Relaxed structures: Fm-3m HfC(100) on F-43m ZnS(110)

11 cells of HfC(100) on 6 of ZnS(110), with [013] along [1-10]; the film is strained by +4.9% and −1.1% in the plane and −0.5% along its normal. The learned potential PET-MAD placed the film on the substrate, for up to three pairs of terminations. DFT then relaxed up to 6 Å on each side of the interface, with the rest of the substrate held and the rest of the film rigid, and the same atoms of each slab alone.

The interface (55 C, 55 Hf, 60 S and 60 Zn atoms), relaxed in r2SCAN+rVV10:
230
Lattice="-7.595 0 0 -3.7975 -16.1114 0 0 0 43.2" pbc="T T F"
S -7.597 -11.991 7.31
S -3.799 -11.991 7.31
S -7.597 -6.62 7.31
S -3.799 -6.62 7.31
S -7.597 -1.25 7.31
S -3.799 -1.25 7.31
Zn -9.497 -13.044 7.875
Zn -5.699 -13.044 7.875
Zn -5.699 -7.673 7.875
Zn -1.902 -7.673 7.875
Zn -5.699 -2.303 7.875
Zn -1.902 -2.303 7.875
Zn -7.593 -10.745 9.25
Zn -3.796 -10.745 9.25
Zn -7.593 -5.375 9.25
Zn -3.796 -5.375 9.25
Zn -7.593 -0.004 9.25
Zn -3.796 -0.004 9.25
S -9.493 -14.768 9.351
S -5.695 -14.768 9.351
S -9.493 -9.398 9.351
S -5.695 -9.398 9.351
S -5.695 -4.027 9.351
S -1.898 -4.027 9.351
S -7.594 -12.064 11.208
S -3.796 -12.064 11.208
S -7.594 -6.694 11.208
S -3.796 -6.694 11.208
S -7.594 -1.323 11.208
S -3.796 -1.323 11.208
Zn -9.493 -13.416 11.258
Zn -5.695 -13.416 11.258
Zn -5.695 -8.045 11.258
Zn -1.898 -8.045 11.258
Zn -5.695 -2.675 11.258
Zn -1.898 -2.675 11.258
S -9.494 -14.769 13.128
S -5.696 -14.769 13.128
Zn -7.595 -10.741 13.128
Zn -3.798 -10.741 13.128
S -9.494 -9.398 13.128
S -5.696 -9.398 13.128
Zn -7.595 -5.37 13.128
Zn -3.798 -5.37 13.128
S -5.696 -4.028 13.128
S -1.899 -4.028 13.128
Zn -3.798 0 13.128
Zn 0 0 13.128
Zn -9.494 -13.426 15.027
Zn -5.696 -13.426 15.027
S -7.595 -12.084 15.027
S -3.797 -12.084 15.027
Zn -5.696 -8.056 15.027
Zn -1.899 -8.056 15.027
S -7.595 -6.713 15.027
S -3.797 -6.713 15.027
Zn -5.696 -2.685 15.027
Zn -1.899 -2.685 15.027
S -7.595 -1.343 15.027
S -3.798 -1.343 15.027
S -9.494 -14.769 16.926
S -5.696 -14.769 16.926
Zn -7.595 -10.741 16.926
Zn -3.798 -10.741 16.926
S -9.494 -9.398 16.926
S -5.696 -9.398 16.926
Zn -7.595 -5.37 16.926
Zn -3.798 -5.37 16.926
S -5.696 -4.028 16.926
S -1.899 -4.028 16.926
Zn -3.798 0 16.926
Zn 0 0 16.926
Zn -9.494 -13.426 18.825
Zn -5.696 -13.426 18.825
S -7.595 -12.084 18.825
S -3.797 -12.084 18.825
Zn -5.696 -8.056 18.825
Zn -1.899 -8.056 18.825
S -7.595 -6.713 18.825
S -3.797 -6.713 18.825
Zn -5.696 -2.685 18.825
Zn -1.899 -2.685 18.825
S -7.595 -1.343 18.825
S -3.798 -1.343 18.825
S -5.701 -4.082 20.633
Zn -7.567 -16.084 20.704
Zn -3.804 -16.047 20.683
S -5.708 -14.746 20.682
S -9.473 -9.393 20.708
S -5.648 -9.434 20.72
S -1.837 -4.095 20.662
S -9.468 -14.764 20.752
Zn -7.591 -10.753 20.779
Zn -3.761 -10.786 20.777
Zn -7.544 -5.442 20.769
Zn -3.772 -5.394 20.791
Zn -1.754 -2.675 22.446
Zn -5.836 -2.61 22.375
S -3.795 -1.527 22.405
Zn -9.378 -7.929 22.542
Zn -5.898 -13.479 22.622
Zn -9.506 -13.43 22.629
Zn -5.438 -8.085 22.593
S -3.906 -12.271 22.657
S -7.37 -6.738 22.71
S -7.596 -1.139 22.654
S -7.693 -12.049 22.759
S -3.623 -6.586 22.787
S -5.212 -3.9 24.14
S -6.505 -15.083 24.152
S -9.686 -9.47 24.174
S -5.696 -9.471 24.431
S -1.154 -3.74 24.402
Zn -3.561 -11.162 24.631
Zn -7.698 -10.481 24.624
Zn -6.408 -5.769 24.611
Zn -3.123 -4.774 24.619
Zn -3.983 -1.09 24.617
Zn -0.766 -0.058 24.658
S -9.9 -14.821 24.939
C -3.18 -11.71 26.615
C -5.972 -5.92 26.633
C -4.114 -1.452 26.574
Hf -6.987 -15.333 26.745
C -9.303 -14.623 26.671
Hf -6.732 -8.071 26.744
Hf -5.085 -3.683 26.743
Hf -1.83 -2.247 26.739
C -1.01 -0.064 26.718
Hf -4.031 -13.862 26.782
C -6.205 -13.129 26.79
Hf -8.449 -12.425 26.829
Hf -5.421 -10.99 26.818
C -7.648 -10.329 26.757
Hf -2.281 -9.463 26.774
C -8.989 -7.312 26.776
Hf -8.233 -5.193 26.796
C -2.888 -4.508 26.758
C -7.213 -2.87 26.832
Hf -6.413 -0.79 26.808
C -4.421 -8.736 26.876
Hf -3.662 -6.653 26.873
C -7.084 -15.393 28.976
Hf -9.36 -14.668 29.007
C -3.985 -13.922 28.979
C -8.504 -12.465 28.983
C -5.369 -10.99 29.02
Hf -7.645 -10.247 29.038
C -2.256 -9.543 29.037
C -6.767 -8.076 28.992
C -3.675 -6.591 29.033
C -8.142 -5.144 29.002
Hf -2.828 -4.408 29.024
C -5.037 -3.675 29.001
Hf -7.267 -2.965 29.035
C -1.938 -2.217 28.967
Hf -4.135 -1.469 29.027
C -6.382 -0.723 28.992
Hf -1.055 -0.019 29.037
Hf -6.232 -13.194 29.056
Hf -3.139 -11.707 29.052
Hf -4.528 -8.81 29.054
Hf -8.989 -7.343 29.061
Hf -5.922 -5.876 29.055
Hf -7.105 -15.393 31.321
C -9.348 -14.659 31.32
Hf -3.998 -13.928 31.321
C -6.241 -13.195 31.32
Hf -8.486 -12.464 31.321
C -3.134 -11.73 31.32
Hf -5.379 -10.999 31.321
C -7.622 -10.265 31.32
Hf -2.272 -9.534 31.321
C -4.515 -8.801 31.32
Hf -6.76 -8.069 31.321
C -9.003 -7.336 31.32
Hf -3.653 -6.605 31.321
C -5.896 -5.871 31.32
Hf -8.141 -5.14 31.321
C -2.788 -4.407 31.32
Hf -5.034 -3.675 31.321
C -7.276 -2.942 31.32
Hf -1.927 -2.211 31.321
C -4.169 -1.477 31.32
Hf -6.415 -0.746 31.321
C -1.062 -0.013 31.32
C -7.106 -15.394 33.635
Hf -9.349 -14.659 33.588
C -3.999 -13.929 33.635
Hf -6.242 -13.195 33.588
C -8.487 -12.465 33.635
Hf -3.134 -11.73 33.588
C -5.38 -11 33.635
Hf -7.623 -10.265 33.588
C -2.273 -9.535 33.635
Hf -4.515 -8.801 33.588
C -6.761 -8.071 33.635
Hf -9.003 -7.336 33.588
C -3.654 -6.606 33.635
Hf -5.896 -5.871 33.588
C -8.142 -5.141 33.635
Hf -2.789 -4.407 33.588
C -5.035 -3.677 33.635
Hf -7.277 -2.942 33.588
C -1.928 -2.212 33.635
Hf -4.17 -1.477 33.588
C -6.416 -0.747 33.635
Hf -1.063 -0.013 33.588
Hf -7.106 -15.393 35.827
Hf -3.998 -13.928 35.827
Hf -8.486 -12.463 35.827
Hf -5.379 -10.999 35.827
Hf -2.272 -9.534 35.827
Hf -6.76 -8.069 35.827
Hf -3.653 -6.605 35.827
Hf -8.141 -5.14 35.827
Hf -5.034 -3.675 35.827
Hf -1.927 -2.211 35.827
Hf -6.415 -0.746 35.827
C -9.35 -14.661 35.899
C -6.243 -13.197 35.899
C -3.135 -11.732 35.899
C -7.623 -10.267 35.899
C -4.516 -8.803 35.899
C -9.004 -7.338 35.899
C -5.897 -5.873 35.899
C -2.79 -4.409 35.899
C -7.278 -2.944 35.899
C -4.171 -1.479 35.899
C -1.064 -0.015 35.899

The strained slab of Fm-3m HfC(100) alone (55 C and 55 Hf atoms), relaxed in r2SCAN+rVV10:
110
Lattice="-7.595 0 0 -3.7975 -16.1114 0 0 0 22.4" pbc="T T F"
C -4.791 -16.092 6.612
C -9.279 -14.628 6.612
C -6.172 -13.163 6.612
C -3.065 -11.698 6.612
C -7.553 -10.234 6.612
C -4.446 -8.769 6.612
C -8.934 -7.304 6.612
C -5.827 -5.84 6.612
C -2.72 -4.375 6.612
C -7.208 -2.91 6.612
C -4.101 -1.446 6.612
Hf -7.035 -15.36 6.685
Hf -3.928 -13.895 6.685
Hf -8.416 -12.43 6.685
Hf -5.309 -10.966 6.685
Hf -9.797 -9.501 6.685
Hf -6.69 -8.036 6.685
Hf -3.583 -6.572 6.685
Hf -8.071 -5.107 6.685
Hf -4.964 -3.642 6.685
Hf -1.857 -2.178 6.685
Hf -6.345 -0.713 6.685
Hf -4.791 -16.092 8.917
C -7.035 -15.36 8.885
Hf -9.279 -14.627 8.917
C -3.928 -13.895 8.885
Hf -6.172 -13.163 8.917
C -8.416 -12.431 8.885
Hf -3.065 -11.698 8.917
C -5.309 -10.966 8.885
Hf -7.553 -10.233 8.917
C -9.797 -9.501 8.885
Hf -4.446 -8.769 8.917
C -6.69 -8.036 8.885
Hf -8.934 -7.304 8.917
C -3.583 -6.572 8.885
Hf -5.827 -5.839 8.917
C -8.071 -5.107 8.885
Hf -2.72 -4.375 8.917
C -4.964 -3.642 8.885
Hf -7.208 -2.91 8.917
C -1.857 -2.178 8.885
Hf -4.101 -1.445 8.917
C -6.345 -0.713 8.885
C -4.79 -16.091 11.2
Hf -7.035 -15.36 11.201
C -9.278 -14.626 11.2
Hf -3.928 -13.895 11.201
C -6.171 -13.162 11.2
Hf -8.416 -12.431 11.201
C -3.064 -11.697 11.2
Hf -5.309 -10.966 11.201
C -7.552 -10.232 11.2
Hf -9.797 -9.501 11.201
C -4.445 -8.768 11.2
Hf -6.69 -8.037 11.201
C -8.933 -7.303 11.2
Hf -3.583 -6.572 11.201
C -5.826 -5.838 11.2
Hf -8.071 -5.107 11.201
C -2.719 -4.374 11.2
Hf -4.964 -3.643 11.201
C -7.207 -2.909 11.2
Hf -1.857 -2.178 11.201
C -4.1 -1.444 11.2
Hf -6.345 -0.713 11.201
Hf -4.791 -16.091 13.468
C -7.036 -15.361 13.515
Hf -9.279 -14.626 13.468
C -3.929 -13.896 13.515
Hf -6.172 -13.162 13.468
C -8.417 -12.432 13.515
Hf -3.065 -11.697 13.468
C -5.31 -10.967 13.515
Hf -7.553 -10.232 13.468
C -9.798 -9.502 13.515
Hf -4.446 -8.768 13.468
C -6.691 -8.038 13.515
Hf -8.934 -7.303 13.468
C -3.584 -6.573 13.515
Hf -5.827 -5.838 13.468
C -8.072 -5.108 13.515
Hf -2.72 -4.374 13.468
C -4.965 -3.644 13.515
Hf -7.207 -2.909 13.468
C -1.858 -2.179 13.515
Hf -4.1 -1.444 13.468
C -6.346 -0.714 13.515
Hf -7.036 -15.36 15.707
Hf -3.929 -13.895 15.707
Hf -8.417 -12.43 15.707
Hf -5.31 -10.966 15.707
Hf -9.798 -9.501 15.707
Hf -6.691 -8.036 15.707
Hf -3.583 -6.572 15.707
Hf -8.072 -5.107 15.707
Hf -4.964 -3.642 15.707
Hf -1.857 -2.178 15.707
Hf -6.345 -0.713 15.707
C -4.792 -16.093 15.78
C -9.28 -14.629 15.78
C -6.173 -13.164 15.78
C -3.066 -11.699 15.78
C -7.554 -10.235 15.78
C -4.447 -8.77 15.78
C -8.935 -7.305 15.78
C -5.828 -5.84 15.78
C -2.72 -4.376 15.78
C -7.208 -2.911 15.78
C -4.101 -1.446 15.78
